Relaxed structures from a DFT study of these cases:
- Si vacancy in Pd2Si (P-62m)
- Pd on Si's site in Pd2Si (P-62m)
- Pd vacancy in Pd2Si (P-62m)
- interstitial Si in Pd2Si (P-62m)
- interstitial Pd in Pd2Si (P-62m)
- Si on Pd's site in Pd2Si (P-62m)

They can include metastable forms and reference structures, such as a clean host or a free molecule. Learned potentials proposed many of the starting structures, and made any amorphous part.

A periodic cell (Pd73Si35), relaxed in r2SCAN:
108
Lattice="0 -11.2088 0 9.7071 5.6044 0 0 0 14.0048" pbc="T T T"
Pd 0.75 -9.701 -0.001
Si 3.224 -9.338 0
Pd 4.096 -7.138 -0.001
Pd 1.552 -5.708 -0.001
Pd 4.147 -4.299 0
Si 0.001 -3.748 0
Si 6.479 -3.729 0
Pd 3.234 -1.868 0
Si 9.706 -1.869 0
Pd 0.673 -1.444 0
Pd 7.401 -1.406 0
Pd 4.883 0.137 0
Pd 2.006 -7.875 1.782
Si 3.244 -5.665 1.773
Pd 5.795 -5.727 1.816
Si 9.649 -5.584 1.772
Pd 1.707 -3.58 1.761
Pd 8.354 -3.406 1.782
Pd 5.48 -2.336 1.761
Si 6.517 0.038 1.773
Pd 9.05 0.071 1.782
Pd 2.516 0.31 1.762
Pd 5.295 2.278 1.815
Pd 8.319 3.446 1.816
Si 3.235 -1.869 2.537
Pd 4.021 -4.039 3.438
Pd 0.961 -1.465 3.438
Pd 4.721 -0.102 3.438
Pd 0.786 -9.703 3.543
Pd 1.536 -5.677 3.544
Pd 7.381 -1.435 3.543
Pd 4.09 -7.093 3.568
Pd 7.99 -5.602 3.569
Si 0.01 -3.736 3.55
Si 6.464 -3.727 3.55
Si 9.706 -1.869 3.589
Pd 7.331 1.484 3.569
Si 3.23 1.857 3.551
Si 6.47 3.736 3.615
Pd 5.745 -5.493 5.245
Pd 5.118 2.118 5.246
Pd 8.548 3.373 5.246
Pd 1.992 -7.845 5.294
Si 3.235 -5.556 5.25
Pd 1.834 -3.442 5.264
Pd 8.387 -3.409 5.294
Pd 5.298 -2.294 5.264
Si 0.041 -0.025 5.251
Si 6.427 -0.025 5.251
Pd 9.031 0.043 5.294
Pd 2.571 0.131 5.264
Pd 0.804 -9.723 7.001
Pd 4.132 -7.084 7.001
Pd 1.545 -5.65 7.001
Pd 7.976 -5.644 7.001
Pd 4.029 -4.091 7.002
Si 0.02 -3.735 7.001
Si 6.457 -3.719 7.001
Si 3.235 -1.869 7.005
Si 9.706 -1.869 7.002
Pd 0.912 -1.445 7.002
Pd 7.354 -1.441 7.002
Pd 4.762 -0.069 7.002
Pd 7.302 1.516 7.001
Si 3.225 1.848 7.001
Si 6.47 3.736 7
Pd 1.992 -7.845 8.709
Pd 1.833 -3.444 8.738
Pd 8.386 -3.409 8.709
Pd 5.298 -2.295 8.738
Pd 9.031 0.044 8.709
Pd 2.571 0.132 8.738
Si 3.235 -5.557 8.752
Pd 5.745 -5.493 8.758
Si 0.04 -0.025 8.752
Si 6.428 -0.024 8.752
Pd 5.118 2.118 8.758
Pd 8.548 3.373 8.758
Pd 4.09 -7.092 10.435
Pd 7.989 -5.602 10.435
Si 9.705 -1.869 10.414
Pd 7.33 1.484 10.435
Si 6.47 3.736 10.389
Pd 0.785 -9.703 10.459
Pd 1.536 -5.677 10.46
Si 0.01 -3.736 10.453
Si 6.463 -3.728 10.453
Pd 7.38 -1.436 10.459
Si 3.23 1.857 10.453
Pd 4.02 -4.037 10.564
Pd 0.963 -1.465 10.564
Pd 4.72 -0.103 10.564
Si 3.234 -1.868 11.475
Pd 2.005 -7.875 12.221
Si 3.244 -5.663 12.23
Pd 5.795 -5.725 12.187
Si 9.65 -5.584 12.23
Pd 1.705 -3.58 12.242
Pd 8.354 -3.405 12.221
Pd 5.481 -2.337 12.243
Si 6.516 0.037 12.23
Pd 9.05 0.069 12.221
Pd 2.516 0.311 12.242
Pd 5.293 2.277 12.187
Pd 8.321 3.447 12.187
Pd 7.947 -5.585 14.003
Pd 7.367 1.513 14.003
Si 6.47 3.736 14.003

A periodic cell (Pd73Si35), relaxed in r2SCAN:
108
Lattice="0 -11.2088 0 9.7071 5.6044 0 0 0 14.0048" pbc="T T T"
Pd 0.774 -9.709 0.027
Pd 1.546 -5.684 0.028
Pd 4.141 -4.298 0.032
Si 9.705 -1.869 0.017
Pd 0.677 -1.439 0.032
Pd 7.382 -1.423 0.028
Pd 4.885 0.131 0.032
Si 0.027 -3.738 0.082
Si 6.456 -3.712 0.081
Si 3.219 1.843 0.081
Pd 1.998 -7.866 1.791
Pd 5.806 -5.766 1.785
Si 3.247 -5.683 1.767
Si 9.632 -5.577 1.767
Pd 1.829 -3.513 1.788
Pd 8.367 -3.404 1.791
Pd 5.361 -2.265 1.787
Si 6.531 0.049 1.767
Pd 9.045 0.058 1.791
Pd 2.514 0.171 1.787
Pd 5.324 2.307 1.785
Pd 8.279 3.458 1.785
Si 3.234 -1.869 3.176
Pd 4.083 -4.131 3.437
Pd 0.85 -1.473 3.436
Pd 4.769 -0.002 3.436
Si 0.021 -3.742 3.538
Si 6.463 -3.715 3.539
Si 3.218 1.85 3.539
Pd 0.803 -9.711 3.55
Pd 4.089 -7.106 3.562
Pd 1.534 -5.658 3.55
Pd 7.979 -5.594 3.562
Si 9.706 -1.869 3.589
Pd 7.365 -1.447 3.55
Pd 7.343 1.489 3.562
Si 6.47 3.735 3.603
Pd 1.973 -3.361 5.209
Pd 5.156 -2.215 5.209
Pd 2.573 -0.033 5.208
Pd 2 -7.84 5.285
Si 3.256 -5.567 5.254
Pd 5.763 -5.541 5.269
Pd 8.387 -3.419 5.285
Si 0.021 -0.039 5.254
Si 6.425 -0.001 5.254
Pd 9.022 0.047 5.285
Pd 5.151 2.158 5.269
Pd 8.496 3.382 5.269
Pd 0.832 -9.739 6.959
Pd 4.123 -7.087 7.019
Pd 1.543 -5.619 6.959
Pd 7.979 -5.634 7.019
Pd 4.053 -4.098 7.008
Si 0.019 -3.733 6.976
Si 6.455 -3.721 6.976
Si 9.706 -1.869 6.959
Pd 0.894 -1.463 7.009
Pd 7.327 -1.459 6.959
Pd 4.755 -0.046 7.009
Pd 7.308 1.509 7.019
Si 3.228 1.847 6.976
Si 6.47 3.735 7.019
Si 3.234 -1.869 7.13
Pd 1.958 -7.829 8.69
Si 3.224 -5.566 8.747
Pd 1.83 -3.452 8.723
Pd 8.419 -3.388 8.69
Pd 5.307 -2.293 8.723
Si 0.037 -0.011 8.747
Si 6.441 -0.029 8.747
Pd 9.033 0.005 8.69
Pd 2.565 0.139 8.724
Pd 5.744 -5.509 8.775
Pd 5.132 2.124 8.775
Pd 8.534 3.382 8.775
Pd 4.072 -7.097 10.448
Pd 7.995 -5.584 10.448
Si 0.004 -3.734 10.442
Si 6.463 -3.734 10.443
Si 9.705 -1.869 10.439
Pd 7.343 1.47 10.448
Si 3.234 1.86 10.443
Si 6.47 3.735 10.412
Pd 0.797 -9.706 10.451
Pd 1.532 -5.665 10.45
Pd 7.372 -1.445 10.45
Pd 4.003 -4.022 10.551
Pd 0.985 -1.459 10.55
Pd 4.714 -0.126 10.551
Si 3.234 -1.869 11.525
Pd 1.948 -7.846 12.227
Pd 5.776 -5.702 12.177
Si 3.223 -5.639 12.234
Si 9.682 -5.579 12.234
Pd 1.651 -3.586 12.245
Pd 8.408 -3.371 12.227
Pd 5.512 -2.381 12.245
Si 6.505 0.007 12.234
Pd 9.054 0.004 12.227
Pd 2.538 0.36 12.245
Pd 5.283 2.249 12.177
Pd 8.352 3.45 12.177
Pd 3.234 -1.869 13.883
Si 6.47 3.735 13.947
Pd 4.078 -7.155 13.975
Pd 7.941 -5.561 13.975
Pd 7.391 1.505 13.975

A periodic cell (Pd73Si35), relaxed in r2SCAN:
108
Lattice="0 -11.2088 0 9.7071 5.6044 0 0 0 14.0048" pbc="T T T"
Pd 0.893 -1.45 0.034
Si 6.53 3.757 0.001
Pd 4.145 -4.156 0.11
Si 3.261 -1.935 0.145
Si 0.014 -11.137 1.75
Pd 0.888 -7.552 1.75
Pd 3.034 -6.052 1.75
Pd 5.878 -5.751 1.75
Pd 8.191 -3.512 1.75
Pd 1.893 -3.446 1.75
Pd 5.328 -2.227 1.75
Si 6.502 0.031 1.75
Pd 2.572 0.122 1.75
Pd 9.041 0.377 1.75
Pd 5.061 2.136 1.75
Pd 8.429 3.41 1.75
Pd 4.145 -4.156 3.389
Si 3.261 -1.935 3.355
Pd 0.88 -9.687 3.524
Pd 8.058 -5.632 3.547
Si 6.489 -3.736 3.505
Pd 0.893 -1.45 3.466
Pd 7.396 -1.437 3.506
Pd 4.764 -0.076 3.509
Pd 7.242 1.52 3.539
Si 9.671 1.938 3.546
Si 6.53 3.757 3.499
Si 3.273 1.84 3.559
Pd 4.243 -7.193 3.682
Pd 1.406 -5.524 3.725
Si 9.697 -1.83 3.94
Si 3.31 -5.544 5.189
Pd 2.162 -3.249 5.225
Pd 2.037 -7.832 5.265
Pd 5.831 -5.479 5.266
Pd 8.375 -3.444 5.265
Pd 5.254 -2.285 5.252
Si 0.052 -0.023 5.266
Pd 2.569 -0.013 5.277
Si 6.438 -0.029 5.285
Pd 8.923 0.132 5.337
Pd 8.489 3.361 5.278
Pd 5.123 2.071 5.362
Pd 1.538 -5.569 6.918
Pd 0.855 -9.702 6.995
Si 6.464 -7.467 7.003
Si 0.029 -7.446 7.005
Pd 4.107 -7.071 6.977
Pd 8.021 -5.631 7.005
Pd 0.877 -1.485 7.027
Pd 7.36 -1.496 7.016
Pd 4.759 -0.097 7.043
Si 3.249 1.838 7.014
Si 9.693 1.884 7.043
Pd 4.097 -4.156 7.056
Si 6.484 -3.757 7.059
Si 3.24 -1.912 7.057
Pd 7.286 1.506 7.081
Si 0.015 -11.189 8.752
Pd 1.947 -7.773 8.752
Pd 5.804 -5.662 8.752
Si 3.202 -5.644 8.752
Pd 1.939 -3.435 8.752
Pd 8.427 -3.423 8.752
Pd 5.265 -2.272 8.752
Pd 2.541 0.04 8.752
Si 6.48 -0.035 8.752
Pd 9.059 0.012 8.752
Pd 5.086 2.164 8.752
Pd 8.458 3.408 8.752
Pd 4.097 -4.156 10.449
Si 6.484 -3.757 10.446
Si 3.24 -1.912 10.448
Pd 7.286 1.506 10.423
Pd 0.855 -9.702 10.51
Si 6.464 -7.467 10.501
Si 0.029 -7.446 10.499
Pd 4.107 -7.071 10.527
Pd 8.021 -5.631 10.5
Pd 0.878 -1.485 10.477
Pd 7.36 -1.496 10.489
Pd 4.759 -0.097 10.461
Si 3.249 1.838 10.491
Si 9.693 1.884 10.462
Pd 1.538 -5.569 10.587
Pd 5.123 2.071 12.143
Pd 2.037 -7.832 12.24
Pd 5.831 -5.479 12.239
Pd 8.375 -3.444 12.239
Si 0.052 -0.023 12.239
Pd 2.569 -0.012 12.228
Si 6.438 -0.029 12.219
Pd 8.923 0.132 12.168
Pd 8.489 3.361 12.226
Si 3.31 -5.544 12.316
Pd 2.162 -3.249 12.279
Pd 5.254 -2.285 12.253
Si 9.697 -1.83 13.565
Pd 4.243 -7.193 13.822
Pd 1.406 -5.524 13.78
Si 3.273 1.84 13.945
Pd 0.88 -9.686 13.981
Pd 8.058 -5.632 13.957
Si 6.489 -3.736 13.999
Pd 7.396 -1.437 13.999
Pd 4.764 -0.076 13.996
Pd 7.242 1.52 13.966
Si 9.671 1.938 13.958

A periodic cell (Pd71Si37), relaxed in r2SCAN:
108
Lattice="0 -11.2088 0 9.7071 5.6044 0 0 0 14.0048" pbc="T T T"
Si 3.241 -1.873 0.034
Pd 4.761 0 0.046
Si 3.242 1.873 0.034
Pd 4.15 -7.026 0.139
Pd 4.149 -4.183 0.138
Pd 7.819 -5.605 0.246
Si 2.939 -5.604 1.75
Si 5.639 -5.602 1.75
Pd 1.835 -3.436 1.75
Pd 8.565 -3.255 1.75
Pd 5.298 -2.221 1.75
Si 0.051 0 1.75
Pd 2.538 -0.003 1.75
Si 6.534 -0.001 1.75
Pd 9.068 -0.001 1.75
Pd 1.837 -7.775 1.75
Pd 5.298 2.22 1.75
Pd 8.563 3.255 1.75
Pd 7.819 -5.604 3.253
Pd 4.15 -7.025 3.361
Pd 4.148 -4.182 3.361
Pd 0.849 -9.742 3.521
Si 3.241 -1.873 3.466
Pd 0.847 -1.469 3.521
Pd 7.346 -1.442 3.542
Pd 4.761 0 3.454
Pd 7.346 1.441 3.542
Si 3.243 1.873 3.465
Si -0.001 -7.483 3.596
Pd 1.502 -5.605 3.617
Si 6.48 -3.632 3.598
Si 9.706 1.877 3.597
Si 6.48 3.631 3.596
Pd 2.091 -7.856 5.217
Si 9.662 -5.605 5.223
Pd 8.372 -3.481 5.213
Pd 2.088 -3.355 5.217
Pd 5.121 -2.2 5.216
Pd 2.562 -0.003 5.245
Pd 5.121 2.2 5.215
Pd 8.369 3.482 5.213
Si 3.307 -5.605 5.25
Pd 5.8 -5.602 5.254
Si 6.412 0 5.267
Pd 9.007 0 5.305
Pd 0.845 -9.716 6.959
Si 3.224 -9.34 7.02
Si 0.002 -7.466 6.99
Pd 4.109 -7.085 7.023
Pd 1.54 -5.606 6.96
Pd 8.005 -5.604 7.044
Pd 4.108 -4.123 7.024
Si 0.002 -3.745 6.992
Si 3.223 -1.869 7.02
Pd 0.843 -1.494 6.96
Pd 7.312 -1.502 6.98
Pd 4.747 0 7.018
Pd 7.313 1.501 6.98
Si 6.478 -7.463 7.067
Si 6.477 -3.746 7.067
Pd 1.937 -7.803 8.752
Si 3.204 -5.605 8.752
Pd 5.778 -5.604 8.752
Pd 1.935 -3.408 8.752
Pd 8.482 -3.366 8.752
Pd 5.201 -2.196 8.752
Si 0.037 0 8.752
Pd 2.517 -0.001 8.752
Si 6.486 0 8.752
Pd 9.017 -0.001 8.752
Pd 5.201 2.195 8.752
Pd 8.479 3.368 8.752
Si 6.478 -7.463 10.437
Si 6.477 -3.746 10.437
Pd 0.845 -9.716 10.545
Si 3.224 -9.34 10.484
Si 0.002 -7.466 10.514
Pd 4.109 -7.085 10.481
Pd 1.54 -5.606 10.545
Pd 8.005 -5.604 10.46
Pd 4.108 -4.124 10.481
Si 0.002 -3.745 10.513
Si 3.223 -1.869 10.484
Pd 0.843 -1.494 10.544
Pd 7.312 -1.502 10.525
Pd 4.748 0 10.487
Pd 7.313 1.501 10.524
Si 6.412 0 12.237
Pd 9.007 0 12.2
Pd 2.091 -7.856 12.288
Si 3.307 -5.605 12.254
Pd 5.8 -5.604 12.25
Si 9.662 -5.605 12.281
Pd 8.372 -3.481 12.292
Pd 2.089 -3.355 12.287
Pd 5.121 -2.2 12.289
Pd 2.562 -0.003 12.26
Pd 5.122 2.2 12.289
Pd 8.37 3.482 12.291
Si -0.001 -7.483 13.908
Pd 1.502 -5.605 13.887
Si 6.48 -3.632 13.907
Si 9.706 1.877 13.908
Si 6.48 3.631 13.908
Pd 0.849 -9.742 13.983
Pd 0.848 -1.469 13.983
Pd 7.346 -1.442 13.962
Pd 7.346 1.441 13.963

A periodic cell (Pd71Si37), relaxed in r2SCAN:
108
Lattice="0 -11.2088 0 9.7071 5.6044 0 0 0 14.0048" pbc="T T T"
Pd 0.82 -9.716 0
Si 3.211 -9.353 0
Si 0.012 -7.459 -0.001
Pd 4.027 -7.091 0
Pd 1.527 -5.604 0
Si 7.897 -5.605 0
Pd 4.028 -4.118 0
Si 0.012 -3.75 0
Si 6.306 -3.588 -0.001
Si 3.21 -1.857 0
Pd 0.82 -1.493 0
Pd 7.363 -1.447 -0.001
Pd 4.755 -0.001 0
Pd 7.362 1.447 0
Si 6.305 3.587 -0.001
Pd 5.904 -5.605 1.607
Pd 8.224 -3.632 1.604
Pd 8.224 3.632 1.604
Pd 5.176 -2.179 1.745
Pd 5.173 2.177 1.744
Pd 1.914 -7.795 1.763
Si 3.217 -5.605 1.752
Pd 1.915 -3.413 1.763
Si 0.056 0 1.788
Pd 2.535 0 1.752
Si 6.481 0 1.759
Pd 9.05 0 1.775
Pd 0.823 -9.7 3.49
Si 3.227 -9.33 3.489
Pd 4.128 -7.069 3.457
Pd 1.557 -5.604 3.533
Pd 4.128 -4.141 3.457
Si 3.227 -1.879 3.489
Pd 0.823 -1.509 3.49
Pd 7.36 -1.515 3.462
Pd 4.76 -0.001 3.493
Pd 7.359 1.515 3.461
Si 0.024 -7.448 3.551
Pd 7.998 -5.604 3.563
Si 0.024 -3.761 3.55
Si 6.48 -3.736 3.605
Si 6.48 3.737 3.605
Pd 2.003 -7.824 5.244
Pd 2.004 -3.384 5.244
Pd 5.192 -2.194 5.223
Pd 2.546 -0.001 5.236
Si 6.478 0 5.226
Pd 9.01 0.001 5.243
Pd 5.191 2.193 5.223
Si 3.267 -5.605 5.255
Pd 5.777 -5.605 5.265
Pd 8.453 -3.384 5.273
Si 0.022 0 5.265
Pd 8.453 3.384 5.272
Pd 0.873 -9.719 7.002
Si 0.004 -7.463 7.002
Pd 4.108 -7.1 7.002
Pd 1.533 -5.604 7.002
Pd 8.001 -5.604 7.002
Pd 4.109 -4.109 7.002
Si 0.003 -3.746 7.002
Si 6.483 -3.725 7.002
Si 3.246 -1.859 7.002
Pd 0.872 -1.491 7.002
Pd 7.317 -1.473 7.002
Pd 4.769 -0.001 7.002
Pd 7.316 1.473 7.002
Si 3.246 1.859 7.002
Si 6.483 3.725 7.002
Si 3.267 -5.605 8.749
Pd 5.777 -5.605 8.739
Pd 8.453 -3.384 8.732
Si 0.022 0 8.739
Pd 8.453 3.384 8.732
Pd 2.004 -7.825 8.76
Pd 2.004 -3.384 8.76
Pd 5.192 -2.194 8.781
Pd 2.546 -0.001 8.768
Si 6.478 0 8.778
Pd 9.01 0.001 8.761
Pd 5.191 2.193 8.781
Pd 7.998 -5.604 10.441
Si 6.48 -3.737 10.399
Si 6.48 3.737 10.399
Pd 0.823 -9.7 10.514
Si 3.227 -9.33 10.514
Si 0.024 -7.448 10.453
Pd 4.128 -7.069 10.547
Pd 1.557 -5.604 10.471
Pd 4.128 -4.141 10.547
Si 0.023 -3.761 10.454
Si 3.227 -1.88 10.514
Pd 0.823 -1.509 10.514
Pd 7.36 -1.515 10.543
Pd 4.76 -0.001 10.511
Pd 7.359 1.515 10.543
Pd 1.914 -7.795 12.241
Pd 1.915 -3.413 12.241
Si 0.056 0 12.216
Si 6.48 0 12.245
Pd 9.05 0.001 12.229
Si 3.217 -5.604 12.252
Pd 5.175 -2.178 12.259
Pd 2.535 0 12.252
Pd 5.173 2.177 12.26
Pd 5.904 -5.605 12.397
Pd 8.225 -3.631 12.4
Pd 8.224 3.631 12.4
